Relaxed structures from a DFT study of one triplet O2 molecule in hydrogenated amorphous silicon nitride (SiN:H) with 20% H (modelled as Si44N62H26)

They can include metastable forms, forms that only their symmetry keeps from distorting, and reference structures, such as a clean host or a free molecule. Many lattices were held, and may come from another functional. Learned potentials proposed many of the starting structures, and made any amorphous part.

A cell of the film with one added O2 (26 H, 62 N, 2 O and 44 Si atoms, net moment 2 μB), relaxed in r2SCAN+rVV10:
134
Lattice="11.3956 -0.1484 0.1518 -0.1483 11.091 -0.0746 0.1514 -0.0749 10.7624" pbc="T T T"
N 1.53 4.746 0.123
N 7.651 5.658 0.205
N 1.587 10.493 0.347
Si 8.633 2.432 0.363
N 5.608 3.986 0.457
Si 3.825 7.244 0.518
N 6.023 10.245 0.461
H 2.591 10.476 0.522
N 9.841 1.223 0.553
Si 11.035 2.416 0.739
N 9.774 3.668 0.893
Si 6.651 6.904 0.956
N 7.24 1.721 1.067
H 3.617 5.93 1.13
N 0.712 7.418 1.075
Si 7.544 9.735 1.115
Si 0.711 9.263 1.241
N 10.543 9.879 1.333
Si 8.812 5.006 1.437
N 3.289 3.058 1.475
H 3.507 8.31 1.496
Si 1.712 3.867 1.596
N 7.611 8.13 1.694
N 0.714 2.434 1.884
Si 5.981 4.454 2.153
N 9.634 6.283 2.237
N 5.784 6.167 2.284
Si -0.028 6.431 2.33
N 8.066 10.772 2.439
H 5.069 0.149 2.599
N 7.704 4.268 2.572
N 0.632 4.848 2.559
Si 7.209 1.156 2.723
Si 9.765 10.364 2.813
N 5.41 1.073 2.876
Si 4.102 2.265 2.873
N 1.259 9.271 2.855
Si 8.685 7.588 2.988
H 1.638 10.176 3.108
Si 0.947 1.595 3.314
N 5.018 3.686 3.424
N 2.707 1.457 3.572
N 9.769 8.808 3.572
N 11.209 0.162 3.727
H 5.239 8.279 3.674
Si 5.843 6.962 3.847
N 0.18 7.046 3.898
Si 0.015 8.709 3.918
O 3.784 9.848 3.885
N 7.901 2.034 4.09
Si 0.146 4.193 4.105
Si 8.195 3.803 4.176
N 7.541 7.157 4.214
H 2.922 1.063 4.492
N 0.419 2.584 4.604
N 9.837 4.373 4.781
O 4.445 10.306 4.815
Si 5.293 4.361 5.009
N 1.448 4.921 5
N 4.888 6.095 5.075
H 7.882 6.735 5.075
N 7.001 4.399 5.3
Si 1.025 6.518 5.263
Si 10.854 10.897 5.344
N 9.304 0.031 5.44
N 0.221 9.462 5.448
Si 8.025 1.206 5.63
N 2.344 7.541 5.573
H 6.894 10.19 5.594
H 1.83 4.461 5.825
H 8.792 10.396 5.983
N 6.927 -0.027 6.182
H 2.604 10.195 6.234
Si 0.562 2.425 6.298
H 4.989 2.463 6.331
N 4.627 3.423 6.322
Si 3.783 6.779 6.259
Si 1.724 9.03 6.283
Si 10.163 4.915 6.464
N 0.197 0.765 6.666
N 11.215 6.329 6.681
H 1.963 2.613 6.766
N 7.811 2.447 6.9
H 4.313 0.016 6.961
Si 7.353 4.136 6.976
N 10.999 3.535 7.147
H 9.671 9.113 7.109
N 8.706 5.154 7.311
N 3.49 5.482 7.396
N 4.173 8.064 7.359
H 5.154 8.259 7.577
N 4.866 0.399 7.727
N 9.271 9.833 7.714
Si 6.287 10.869 7.735
H 8.56 6.005 7.849
Si 4.491 4.175 7.902
N 1.506 8.471 7.925
H 2.379 1.142 7.982
H 11.436 3.863 8.013
Si 0.123 7.376 7.989
Si 10.549 0.047 8.123
H 10.233 2.271 8.205
H 3.103 5.914 8.239
H 1.491 4.202 8.332
N 6.209 4.444 8.348
H 10.354 8.022 8.441
N 9.716 1.435 8.515
Si 8.133 1.949 8.512
N 6.546 9.295 8.517
N 2.494 0.479 8.743
Si 3.076 8.365 8.698
H 8.405 7.626 8.928
Si 8.244 9.098 8.89
N 7.106 0.745 9.079
Si 4.066 0.209 9.212
N 3.677 3.459 9.302
N 0.287 6.274 9.265
N 11.18 10.597 9.465
Si 1.95 3.581 9.557
N 3.993 9.6 9.582
N 8.113 3.141 9.724
H 10.822 5.637 9.667
Si 1.329 0.444 9.934
N 2.864 7.149 9.928
Si 6.942 4.36 9.994
Si 5.584 9.089 9.988
N 0.987 2.205 10.063
N 8.633 9.798 10.406
N 4.797 1.222 10.459
Si 1.421 6.375 10.514
Si 6.437 0.728 10.705
N 5.597 7.489 10.655
Si 4.417 2.905 10.789
Si 10.072 10.601 10.753

A cell of the film with one added O2 (26 H, 62 N, 2 O and 44 Si atoms, net moment 2 μB), relaxed in r2SCAN+rVV10:
134
Lattice="11.3956 -0.1484 0.1518 -0.1483 11.091 -0.0746 0.1514 -0.0749 10.7624" pbc="T T T"
N 1.525 4.762 0.119
N 7.643 5.659 0.203
Si 8.624 2.432 0.393
N 1.592 10.521 0.364
N 5.605 3.986 0.457
Si 3.818 7.239 0.498
N 6.001 10.255 0.484
N 9.842 1.235 0.58
H 2.592 10.53 0.562
Si 11.033 2.432 0.747
N 9.768 3.673 0.912
Si 6.637 6.912 0.931
N 7.224 1.723 1.096
H 3.602 5.914 1.079
N 0.725 7.431 1.077
Si 7.529 9.753 1.122
Si 0.725 9.279 1.252
N 10.549 9.881 1.343
Si 8.807 5.011 1.437
N 3.29 3.063 1.483
H 3.501 8.29 1.491
Si 1.714 3.873 1.592
N 7.607 8.137 1.66
N 0.717 2.438 1.887
Si 5.969 4.463 2.149
N 5.735 6.181 2.248
N 9.647 6.288 2.211
Si -0.018 6.434 2.321
N 8.057 10.764 2.459
N 7.694 4.286 2.579
N 0.635 4.85 2.552
H 5.048 0.094 2.744
Si 7.197 1.14 2.746
Si 9.758 10.36 2.82
N 5.401 1.035 2.936
Si 4.103 2.243 2.881
Si 8.69 7.586 2.938
N 1.279 9.275 2.867
H 1.672 10.172 3.131
Si 0.951 1.576 3.306
N 5.027 3.675 3.422
N 2.712 1.393 3.543
N 9.765 8.796 3.564
N 11.195 0.161 3.736
H 5.222 8.335 3.723
Si 5.81 6.978 3.805
N 0.183 7.044 3.891
Si 0.016 8.706 3.914
N 7.9 2.029 4.099
Si 0.16 4.181 4.096
N 7.53 7.089 4.111
Si 8.198 3.792 4.176
H 2.947 0.919 4.419
N 0.451 2.575 4.597
N 9.846 4.357 4.779
H 7.869 6.497 4.864
Si 5.301 4.364 5.004
N 1.467 4.912 4.982
N 4.877 6.096 5.038
Si 1.034 6.507 5.248
N 7.016 4.403 5.313
N 9.288 0.008 5.45
N 0.222 9.455 5.444
Si 10.843 10.884 5.353
Si 8.012 1.189 5.637
N 2.352 7.53 5.555
H 6.864 10.175 5.6
H 1.842 4.455 5.811
H 8.771 10.37 5.985
H 2.674 10.169 6.082
N 6.888 -0.034 6.172
Si 3.793 6.79 6.247
Si 1.749 9.033 6.24
Si 0.595 2.403 6.289
H 4.981 2.468 6.323
N 4.63 3.432 6.318
Si 10.191 4.885 6.466
O 7.651 7.857 6.553
N 0.196 0.757 6.667
N 11.235 6.305 6.672
H 1.997 2.579 6.759
N 7.81 2.423 6.907
H 4.317 0.044 6.957
Si 7.37 4.114 6.987
O 6.813 7.051 6.959
N 11.044 3.515 7.134
H 9.639 9.149 7.14
N 4.156 8.098 7.341
N 8.754 5.078 7.352
N 3.531 5.505 7.403
H 5.128 8.315 7.574
N 4.86 0.426 7.732
Si 6.278 10.891 7.745
N 9.262 9.872 7.753
H 0.078 3.993 7.85
Si 4.504 4.176 7.902
H 8.636 5.899 7.937
N 1.505 8.502 7.891
H 2.374 1.166 7.989
Si 0.124 7.395 7.957
Si 10.555 0.067 8.142
H 10.242 2.297 8.198
H 1.502 4.23 8.329
H 3.164 5.946 8.252
N 6.221 4.421 8.353
H 10.333 8.023 8.366
N 9.736 1.463 8.533
Si 8.145 1.953 8.529
N 6.534 9.34 8.558
N 2.485 0.491 8.741
Si 3.063 8.389 8.685
Si 8.235 9.143 8.932
H 8.413 7.679 9.042
N 7.1 0.766 9.091
Si 4.056 0.223 9.213
N 3.676 3.468 9.303
N 0.272 6.32 9.262
N 11.183 10.612 9.485
Si 1.949 3.599 9.555
N 3.977 9.615 9.579
N 8.115 3.137 9.749
H 10.798 5.7 9.665
Si 1.331 0.463 9.945
N 2.853 7.164 9.907
Si 6.942 4.351 10
Si 5.566 9.11 10
N 0.986 2.225 10.065
N 8.62 9.864 10.432
N 4.787 1.229 10.466
Si 1.414 6.395 10.504
N 5.585 7.498 10.635
Si 6.427 0.735 10.719
Si 4.411 2.911 10.791
Si 10.077 10.62 10.775

A cell of the film with one added O2 (26 H, 62 N, 2 O and 44 Si atoms, net moment 2 μB), relaxed in r2SCAN+rVV10:
134
Lattice="11.3956 -0.1484 0.1518 -0.1483 11.091 -0.0746 0.1514 -0.0749 10.7624" pbc="T T T"
Si 4.264 2.939 0.072
N 1.544 4.726 0.176
N 7.655 5.611 0.239
Si 8.625 2.386 0.41
Si 3.894 7.149 0.42
N 1.599 10.454 0.373
N 5.614 3.938 0.5
N 6.028 10.204 0.476
N 9.838 1.18 0.59
H 2.602 10.447 0.556
Si 11.031 2.374 0.784
N 9.765 3.62 0.943
H 3.803 5.77 0.86
Si 6.664 6.87 0.971
N 7.225 1.678 1.113
N 0.704 7.379 1.109
Si 7.548 9.699 1.133
Si 0.725 9.229 1.273
H 3.564 8.16 1.45
N 10.556 9.842 1.362
N 3.287 3.002 1.521
Si 8.806 4.964 1.477
Si 1.706 3.839 1.652
N 7.611 8.099 1.716
N 0.722 2.386 1.921
Si 5.982 4.423 2.191
N 5.783 6.15 2.309
N 9.612 6.255 2.272
Si 11.338 6.242 2.515
N 8.069 10.728 2.465
N 7.698 4.239 2.616
N 0.542 4.783 2.581
H 5.051 0.044 2.773
Si 7.2 1.099 2.765
Si 9.768 10.328 2.837
Si 4.107 2.197 2.916
N 1.29 9.232 2.886
N 5.403 0.986 2.957
O 3.118 5.488 2.994
Si 8.674 7.564 3.019
O 2.836 6.685 3.078
H 1.68 10.133 3.142
Si 0.951 1.546 3.351
N 5.043 3.62 3.462
N 2.711 1.378 3.607
N 9.776 8.773 3.597
N 11.209 0.118 3.757
H 5.162 8.276 3.764
N 0.166 7.014 3.931
Si 5.822 6.954 3.88
Si 0.026 8.68 3.939
N 7.899 1.994 4.119
Si 0.097 4.143 4.138
Si 8.184 3.762 4.216
N 7.518 7.161 4.244
H 2.937 0.929 4.5
N 0.412 2.541 4.635
N 9.811 4.328 4.833
Si 5.299 4.316 5.047
N 1.374 4.881 5.051
N 4.903 6.054 5.119
H 7.851 6.755 5.116
N 7.001 4.358 5.344
Si 0.981 6.481 5.314
Si 10.852 10.862 5.375
N 9.3 -0.004 5.476
N 0.235 9.432 5.469
N 2.327 7.472 5.623
H 6.887 10.147 5.602
Si 8.016 1.166 5.657
H 1.803 4.408 5.843
H 8.79 10.362 6.022
H 2.698 10.114 6.105
N 6.897 -0.066 6.179
Si 0.558 2.391 6.331
Si 3.783 6.729 6.294
Si 1.751 8.998 6.274
H 4.98 2.421 6.367
N 4.624 3.383 6.359
Si 10.15 4.877 6.516
N 0.202 0.729 6.696
N 11.175 6.317 6.727
H 1.958 2.589 6.798
N 7.807 2.399 6.935
H 4.316 0.001 6.975
Si 7.347 4.088 7.018
H 9.684 9.08 7.131
N 10.994 3.499 7.191
N 8.696 5.105 7.368
N 3.492 5.439 7.434
N 4.175 8.031 7.37
H 5.158 8.226 7.585
N 4.867 0.378 7.746
N 9.283 9.799 7.736
Si 6.286 10.841 7.745
Si 4.488 4.131 7.942
H 8.539 5.963 7.892
N 1.514 8.481 7.929
H 2.381 1.124 8.017
Si 0.128 7.376 8.023
H 11.442 3.825 8.052
Si 10.559 0.013 8.155
H 10.237 2.235 8.254
H 3.1 5.878 8.273
H 1.485 4.178 8.388
N 6.205 4.395 8.389
Si 8.137 1.906 8.548
H 10.378 8.03 8.514
N 6.558 9.268 8.515
N 9.72 1.395 8.552
Si 3.077 8.351 8.702
N 2.496 0.451 8.769
H 8.41 7.593 8.937
Si 8.252 9.065 8.905
N 7.102 0.705 9.105
Si 4.07 0.181 9.234
N 3.675 3.423 9.348
N 0.298 6.258 9.289
N 11.189 10.565 9.497
Si 1.95 3.553 9.609
N 4.007 9.569 9.592
H 10.815 5.653 9.693
N 8.111 3.09 9.767
N 2.855 7.12 9.909
Si 1.336 0.414 9.968
Si 6.942 4.311 10.033
Si 5.605 9.062 9.986
N 0.986 2.175 10.104
N 8.642 9.757 10.427
N 4.797 1.185 10.488
Si 1.425 6.351 10.543
N 5.659 7.451 10.608
Si 6.434 0.689 10.734
Si 10.079 10.561 10.782

A cell of the film with one added O2 (26 H, 62 N, 2 O and 44 Si atoms, net moment 2 μB), relaxed in r2SCAN+rVV10:
134
Lattice="11.3956 -0.1484 0.1518 -0.1483 11.091 -0.0746 0.1514 -0.0749 10.7624" pbc="T T T"
N 1.483 4.801 0.098
N 7.631 5.711 0.214
N 1.555 10.56 0.343
Si 8.603 2.487 0.366
N 9.815 1.28 0.522
N 5.592 4.042 0.455
Si 3.792 7.277 0.516
N 6.011 10.285 0.464
H 2.536 10.614 0.614
Si 11.005 2.483 0.694
N 9.746 3.726 0.879
Si 6.624 6.944 0.969
N 7.219 1.775 1.081
H 3.59 5.96 1.124
N 0.68 7.47 1.065
Si 7.531 9.772 1.112
Si 0.691 9.313 1.229
N 10.523 9.926 1.327
Si 8.788 5.056 1.439
N 3.263 3.154 1.45
H 3.469 8.336 1.497
Si 1.679 3.931 1.568
N 7.585 8.172 1.701
N 0.659 2.513 1.852
Si 5.951 4.495 2.159
N 9.607 6.329 2.25
N 5.755 6.215 2.302
Si -0.051 6.481 2.325
N 8.05 10.811 2.433
N 0.627 4.91 2.549
H 5.049 0.136 2.6
N 7.68 4.307 2.569
Si 7.188 1.185 2.724
N 5.384 1.075 2.833
Si 4.069 2.267 2.8
N 1.256 9.319 2.842
Si 9.741 10.402 2.804
Si 8.659 7.636 2.996
H 1.61 10.237 3.076
Si 0.927 1.606 3.233
N 2.667 1.303 3.26
N 4.988 3.694 3.418
N 9.756 8.851 3.569
N 11.168 0.215 3.709
H 5.152 8.365 3.729
H 2.929 0.562 3.9
Si 5.799 7.037 3.851
N 0.17 7.099 3.888
Si 0.007 8.759 3.908
N 7.863 2.062 4.097
Si 0.166 4.212 4.084
Si 8.184 3.831 4.165
N 7.499 7.239 4.22
N 0.54 2.612 4.569
N 9.844 4.371 4.757
Si 5.286 4.408 4.994
N 1.448 4.964 4.984
N 4.871 6.138 5.069
H 7.826 6.814 5.085
Si 1.016 6.556 5.245
O 4.391 0.783 5.309
N 6.998 4.447 5.284
Si 10.993 -0.141 5.406
N 0.226 9.518 5.431
N 9.291 0.082 5.452
Si 7.995 1.238 5.642
N 2.338 7.573 5.554
H 6.893 10.205 5.626
O 3.359 1.243 5.813
H 1.833 4.51 5.812
H 8.79 10.452 6.007
H 2.679 10.168 6.144
N 6.919 -0.012 6.215
Si 0.59 2.462 6.28
N 4.668 3.504 6.347
Si 3.768 6.825 6.252
Si 1.735 9.066 6.253
H 5.107 2.581 6.384
Si 10.159 4.943 6.436
N 0.198 0.812 6.651
N 11.208 6.36 6.661
N 7.762 2.488 6.905
H 1.926 2.715 6.861
Si 7.334 4.187 6.969
N 10.99 3.563 7.104
H 9.649 9.171 7.099
H 4.204 10.901 7.063
N 8.705 5.189 7.288
N 3.461 5.53 7.383
N 4.168 8.104 7.361
H 5.152 8.279 7.586
N 9.254 9.882 7.718
N 4.89 0.336 7.823
H 8.57 6.042 7.824
Si 6.319 10.873 7.784
Si 4.488 4.258 7.911
N 1.508 8.517 7.901
H 2.437 1.184 7.992
H 11.433 3.884 7.971
Si 0.115 7.431 7.956
Si 10.536 0.106 8.11
H 10.198 2.33 8.094
H 3.036 5.953 8.213
H 1.466 4.288 8.321
N 6.204 4.525 8.354
H 10.36 8.101 8.371
N 9.707 1.503 8.473
Si 8.119 1.997 8.516
N 6.56 9.296 8.546
Si 3.064 8.398 8.7
N 2.504 0.517 8.755
H 8.451 7.645 8.933
Si 8.259 9.113 8.904
N 7.126 0.777 9.109
Si 4.057 0.217 9.28
N 3.661 3.522 9.292
N 0.246 6.352 9.252
Si 1.928 3.643 9.532
N 11.163 10.652 9.454
H 10.781 5.706 9.637
N 3.971 9.605 9.628
N 8.085 3.189 9.724
Si 1.312 0.504 9.918
N 2.836 7.177 9.919
N 0.966 2.264 10.026
Si 6.929 4.419 9.997
Si 5.574 9.111 10.004
N 8.63 9.827 10.413
N 4.784 1.276 10.487
Si 1.381 6.429 10.499
Si 6.425 0.774 10.72
N 5.572 7.516 10.668
Si 10.057 10.653 10.746
Si 4.397 2.971 10.777

A cell of the film with one added O2 (26 H, 62 N, 2 O and 44 Si atoms, net moment 2 μB), relaxed in r2SCAN+rVV10:
134
Lattice="11.4759 -0.229 0.0506 -0.2291 11.1888 0.0693 0.0506 0.0698 11.2441" pbc="T T T"
N 0.897 3.97 0.119
Si 1.274 8.438 0.083
N 10.546 1.554 0.313
H 2.908 1.752 0.276
Si 6.821 8.447 0.339
N 8.281 9.403 0.341
N 1.11 6.791 0.519
N 5.554 9.634 0.546
H 0.179 9.272 0.619
H 8.77 3.975 0.706
N 2.816 8.963 0.707
N 9.773 4.13 0.834
O 5.256 3.746 0.999
N 2.579 1.908 1.226
H 6.104 6.586 1.447
Si 1.493 3.229 1.547
H 5.027 1.112 1.68
N 6.625 7.425 1.682
Si 10.391 1.196 1.954
Si 8.79 9.698 2.034
Si 1.242 6.268 2.145
N 4.647 0.345 2.243
Si 5.489 10.123 2.257
N 1.977 4.688 2.365
Si 9.882 4.864 2.394
Si 2.837 8.983 2.446
N 10.269 10.639 2.367
Si 2.932 0.757 2.478
H 9.072 1.59 2.504
N 0.203 2.391 2.51
N 8.275 5.549 2.712
N 11.074 6.119 2.726
N 9.067 8.18 2.768
N 1.815 10.416 2.792
H 4.857 6.3 2.917
Si 7.723 7.148 2.924
N 7.198 10.193 2.874
H 2.737 4.651 3.042
N 2.206 7.443 2.981
N 4.493 8.958 3.091
Si 0.146 10.419 3.451
Si 10.318 7.393 3.659
N 2.462 1.818 3.793
Si 5.14 7.452 3.804
Si 0.785 2.03 4.049
N 9.742 3.983 3.964
H 4.719 0.779 4.247
Si 8.536 5.148 4.345
N 6.782 7.34 4.42
N 11.182 8.714 4.36
H 7.305 1.685 4.523
N 0.371 0.446 4.644
Si 2.538 7.229 4.639
Si 7.426 10.605 4.6
N 6.839 0.849 4.87
N 9.494 6.519 4.9
N 9.22 -0.066 4.986
H 9.727 10.431 5.059
N 4.381 0.774 5.212
H 5.426 4.836 5.213
H 7.41 4.774 5.172
N 4.163 7.077 5.156
N 0.469 3.246 5.258
N 1.752 5.864 5.324
Si 3.058 1.729 5.385
N 2.071 8.717 5.361
Si 10.285 3.573 5.534
N 3.284 3.39 5.797
Si 1.776 4.218 5.834
Si 0.463 8.807 5.889
H 2.759 9.07 6.019
N 7.001 9.545 5.956
N 8.919 2.642 6.102
Si 7.097 7.832 6.12
Si 5.73 1.113 6.156
Si 4.824 4.012 6.276
Si 0.58 0.385 6.373
Si 9.213 0.976 6.355
Si 9.912 6.414 6.543
N 2.048 1.171 6.644
N 5.985 2.773 6.632
Si 4.332 6.794 6.836
N -0.034 7.403 6.783
N 10.325 4.737 6.889
Si 1.381 6.457 6.913
Si 7.623 3.29 7.115
H 7.508 4.754 7.139
N 8.446 7.158 7.067
N 0.342 9.983 7.085
N 10.717 0.891 7.182
N 5.79 7.555 7.343
N 5.503 -0.004 7.509
N 7.968 0.611 7.456
N 1.436 4.741 7.542
N 4.32 5.157 7.486
N 2.791 7.305 7.501
Si 6.807 10.379 7.484
H 2.267 1.474 7.589
H 8.222 7.163 8.062
Si 11.193 4.294 8.377
Si 2.986 4.794 8.556
H 4.366 1.969 8.697
N 7.964 2.907 8.766
Si 0.226 9.73 8.816
Si 10.79 1.063 8.888
N 7.181 9.453 8.9
Si 5.047 0.708 9.036
Si 5.969 8.146 8.97
Si 7.917 1.242 9.08
H 3.114 3.45 9.134
N 10.895 2.782 9.232
Si 2.816 7.641 9.164
N 0.603 0.205 9.311
N 10.131 8.957 9.392
H 7.64 3.573 9.46
H 10.082 7.944 9.54
N 9.304 0.356 9.627
N 11.242 5.42 9.585
N 4.328 8.395 9.59
N 1.444 8.672 9.59
N 2.618 5.967 9.757
H 2.777 11.102 9.822
Si 8.729 9.835 9.895
N 6.498 0.926 9.968
N 3.743 11.062 10.156
H 0.777 0.298 10.316
N 6.779 7.367 10.27
Si 1.081 5.627 10.583
H 6.41 6.475 10.592
H 6.542 0.246 10.733
Si 4.125 9.555 10.905
H 9.95 1.056 10.99
Si 10.861 3.233 10.973
O 5.476 4.28 11.12

A cell of the film with one added O2 (26 H, 62 N, 2 O and 44 Si atoms, net moment 2 μB), relaxed in r2SCAN+rVV10:
134
Lattice="11.4759 -0.229 0.0506 -0.2291 11.1888 0.0693 0.0506 0.0698 11.2441" pbc="T T T"
N 0.887 3.974 0.122
Si 1.267 8.441 0.085
N 10.536 1.556 0.316
H 2.909 1.764 0.277
Si 6.815 8.447 0.34
N 8.275 9.403 0.342
N 1.101 6.795 0.522
N 5.548 9.633 0.547
H 0.172 9.277 0.62
H 8.761 3.959 0.721
N 2.809 8.966 0.71
N 9.763 4.13 0.838
N 2.576 1.915 1.227
Si 1.488 3.233 1.549
H 6.097 6.586 1.452
H 5.003 1.084 1.631
O 5.722 3.596 1.707
N 6.62 7.425 1.683
Si 10.384 1.198 1.957
Si 8.783 9.7 2.035
Si 1.235 6.272 2.147
N 4.636 0.34 2.231
Si 5.483 10.121 2.257
N 1.97 4.691 2.368
Si 9.876 4.869 2.396
Si 2.83 8.987 2.448
N 10.262 10.641 2.368
Si 2.925 0.759 2.477
H 9.066 1.594 2.511
N 0.198 2.392 2.51
N 8.271 5.554 2.715
N 11.068 6.123 2.728
N 9.06 8.184 2.772
N 1.807 10.419 2.793
O 5.654 3.397 2.915
H 4.848 6.305 2.919
Si 7.716 7.151 2.927
N 7.191 10.193 2.874
H 2.726 4.654 3.048
N 2.198 7.447 2.984
N 4.487 8.959 3.095
Si 0.139 10.422 3.454
Si 10.311 7.396 3.662
N 2.457 1.822 3.792
Si 5.132 7.454 3.809
Si 0.78 2.033 4.049
N 9.736 3.986 3.965
H 4.72 0.798 4.242
Si 8.53 5.15 4.347
N 6.775 7.341 4.422
N 11.175 8.717 4.363
H 7.293 1.685 4.513
N 0.365 0.45 4.645
Si 2.53 7.232 4.642
Si 7.422 10.603 4.601
N 6.837 0.848 4.872
N 9.487 6.522 4.903
N 9.216 -0.071 4.989
H 9.72 10.422 5.067
N 4.38 0.783 5.206
H 7.401 4.773 5.169
H 5.43 4.857 5.241
N 4.155 7.078 5.16
N 0.464 3.249 5.259
N 1.743 5.868 5.327
Si 3.055 1.736 5.383
N 2.064 8.721 5.363
Si 10.28 3.575 5.534
N 3.282 3.398 5.794
Si 1.771 4.221 5.835
Si 0.456 8.81 5.892
H 2.752 9.072 6.022
N 6.994 9.544 5.958
N 8.914 2.641 6.099
Si 7.09 7.832 6.123
Si 5.726 1.115 6.154
Si 4.82 4.018 6.285
Si 0.576 0.389 6.375
Si 9.207 0.975 6.354
Si 9.905 6.416 6.546
N 2.046 1.175 6.643
N 5.981 2.775 6.63
Si 4.324 6.794 6.84
N -0.041 7.406 6.786
N 10.318 4.738 6.89
Si 1.373 6.459 6.916
Si 7.62 3.291 7.112
H 7.505 4.755 7.139
N 8.438 7.158 7.07
N 0.337 9.988 7.087
N 10.712 0.894 7.184
N 5.782 7.555 7.345
N 5.495 -0.003 7.506
N 7.962 0.612 7.456
N 1.429 4.742 7.544
N 4.311 5.159 7.496
N 2.783 7.308 7.504
Si 6.8 10.38 7.484
H 2.269 1.473 7.588
H 8.214 7.162 8.065
Si 11.186 4.296 8.38
Si 2.975 4.795 8.562
H 4.355 1.966 8.692
N 7.961 2.907 8.762
Si 0.219 9.734 8.818
Si 10.783 1.065 8.89
N 7.173 9.453 8.902
Si 5.038 0.707 9.033
Si 5.961 8.147 8.971
Si 7.911 1.243 9.079
H 3.104 3.452 9.141
N 10.887 2.785 9.236
Si 2.808 7.643 9.166
N 0.596 0.209 9.313
N 10.124 8.96 9.393
H 7.664 3.582 9.459
H 10.077 7.946 9.54
N 9.297 0.357 9.627
N 11.234 5.424 9.586
N 4.321 8.395 9.592
N 1.437 8.676 9.592
N 2.609 5.97 9.761
H 2.77 11.105 9.826
Si 8.722 9.836 9.896
N 6.49 0.926 9.964
N 3.737 11.062 10.156
H 0.772 0.302 10.318
N 6.77 7.366 10.271
Si 1.071 5.631 10.586
H 6.397 6.476 10.595
H 6.533 0.249 10.732
Si 4.119 9.556 10.906
H 9.941 1.057 10.992
Si 10.852 3.234 10.977

A cell of the film with one added O2 (26 H, 62 N, 2 O and 44 Si atoms, net moment 2 μB), relaxed in r2SCAN+rVV10:
134
Lattice="11.0636 -0.2972 -0.3035 -0.2843 11.68 0.162 -0.305 0.1654 11.3436" pbc="T T T"
N 9.345 0.93 0.165
Si 2.926 8.093 0.379
N 4.605 8.723 0.388
N 6.307 4.745 0.592
N 1.029 0.4 0.711
N 1.397 5.239 0.727
N 6.467 0.117 0.811
Si 4.864 1.001 0.917
N 10.392 3.433 0.993
Si 0.964 3.624 0.994
Si 1.734 10.7 1.015
Si 6.764 3.102 1.129
H 9.927 4.326 1.093
H 5.557 5.139 1.166
Si 10.514 8.123 1.228
H 9.161 8.66 1.428
Si 9.588 2.039 1.473
N 3.335 11.517 1.474
H 7.078 9.109 1.672
H 8.987 10.576 1.83
N 2.357 7.454 1.982
N 0.561 9.681 1.999
N 5.501 2.281 2.056
N 1.945 2.714 2.121
N 8.173 2.753 2.13
N 10.641 6.639 2.095
Si 4.943 8.762 2.118
Si 1.153 6.183 2.16
Si 1.198 1.16 2.301
N 6.461 9.418 2.438
H 7.719 5.389 2.519
Si 6.799 11.113 2.475
N 8.463 11.125 2.51
N 10.697 1.226 2.582
H 4.974 7.352 2.594
H 3.766 4.287 3.211
N 3.714 9.497 3.192
Si 3.274 11.198 3.157
N 8.385 5.22 3.277
H 7.836 8.197 3.264
Si 2.416 3.716 3.44
Si 9.51 6.497 3.445
Si 9.827 0.098 3.491
N 1.28 5.051 3.513
N 1.596 11.555 3.491
Si 2.652 8.171 3.579
Si 0.606 10.139 3.643
Si 5.833 1.74 3.701
Si 8.474 3.55 3.71
N 6.752 0.252 3.785
N 4.281 0.754 3.848
N 8.688 7.952 3.778
N 10.295 10.341 4.152
H 3.28 7.149 4.439
N 1.249 8.759 4.448
N 7.213 2.798 4.592
N 10.032 3.461 4.588
N 10.556 6.229 4.772
Si 9.144 9.22 4.819
N 9.225 0.782 4.948
N 2.373 2.75 4.875
Si 0.228 5.007 4.934
Si 3.574 1.53 5.135
Si 7.685 -0.012 5.239
H 4.856 3.48 5.287
H 6.909 9.411 5.254
N 5.024 2.475 5.378
N 7.737 9.985 5.425
O 5.774 5.845 5.54
Si 9.982 2.145 5.748
Si 0.313 7.912 5.67
O 6.055 6.969 5.934
N 10.134 8.595 6.065
Si 6.617 2.356 6.169
N 1.264 4.84 6.316
Si 1.84 3.247 6.449
H -0.087 11.539 6.472
N 3.293 0.626 6.553
N 6.861 0.631 6.654
H 2.567 11.39 6.701
H 9.027 2.448 6.848
N 0.472 2.283 6.874
N 1.381 7.507 6.9
H 1.823 9.988 6.854
H 6.803 3.308 7.266
N 3.27 3.178 7.473
Si 10.161 9.563 7.49
N -0.243 11.424 7.473
Si 1.567 5.974 7.567
H 7.867 9.17 7.649
Si 1.703 8.895 7.83
Si 3.529 1.503 7.989
N 3.273 5.981 8.041
Si 0.553 1.14 8.185
N 8.611 9.52 8.245
H 4.736 9.733 8.241
Si 6.323 0.06 8.332
N 5.164 1.384 8.649
Si 3.697 4.427 8.591
N 3.176 8.717 8.646
H 9.516 1.062 8.751
N 0.316 9.176 8.8
N 5.432 10.097 8.894
N 2.128 1.329 9.026
N 10.47 1.106 9.122
N 0.682 5.753 9.056
H -0.211 6.242 9.089
Si 3.655 7.169 9.231
N 5.278 4.249 9.256
H 3.152 9.428 9.39
N 7.601 0.029 9.534
N 5.297 7.15 9.793
Si 8.226 10.156 9.78
Si 5.338 2.616 9.909
N 2.676 4.21 9.938
H 7.453 5.656 9.891
H 0.147 2.953 10.221
Si 6.022 5.536 10.237
Si 2.383 2.539 10.32
Si 5.539 8.88 10.325
Si 0.04 9.415 10.434
Si 1.705 5.542 10.466
N 9.839 10.355 10.458
N 2.641 6.967 10.614
Si 10.411 0.36 10.706
H 10.573 6.836 10.747
N 7.187 9.133 10.756
N 3.979 2.126 10.937
N 6.728 2.506 10.888
N 10.372 7.812 10.928
Si 7.397 0.902 11.029
N 0.841 2.869 10.97
H 7.685 8.314 11.107
N 1.651 9.674 11.143
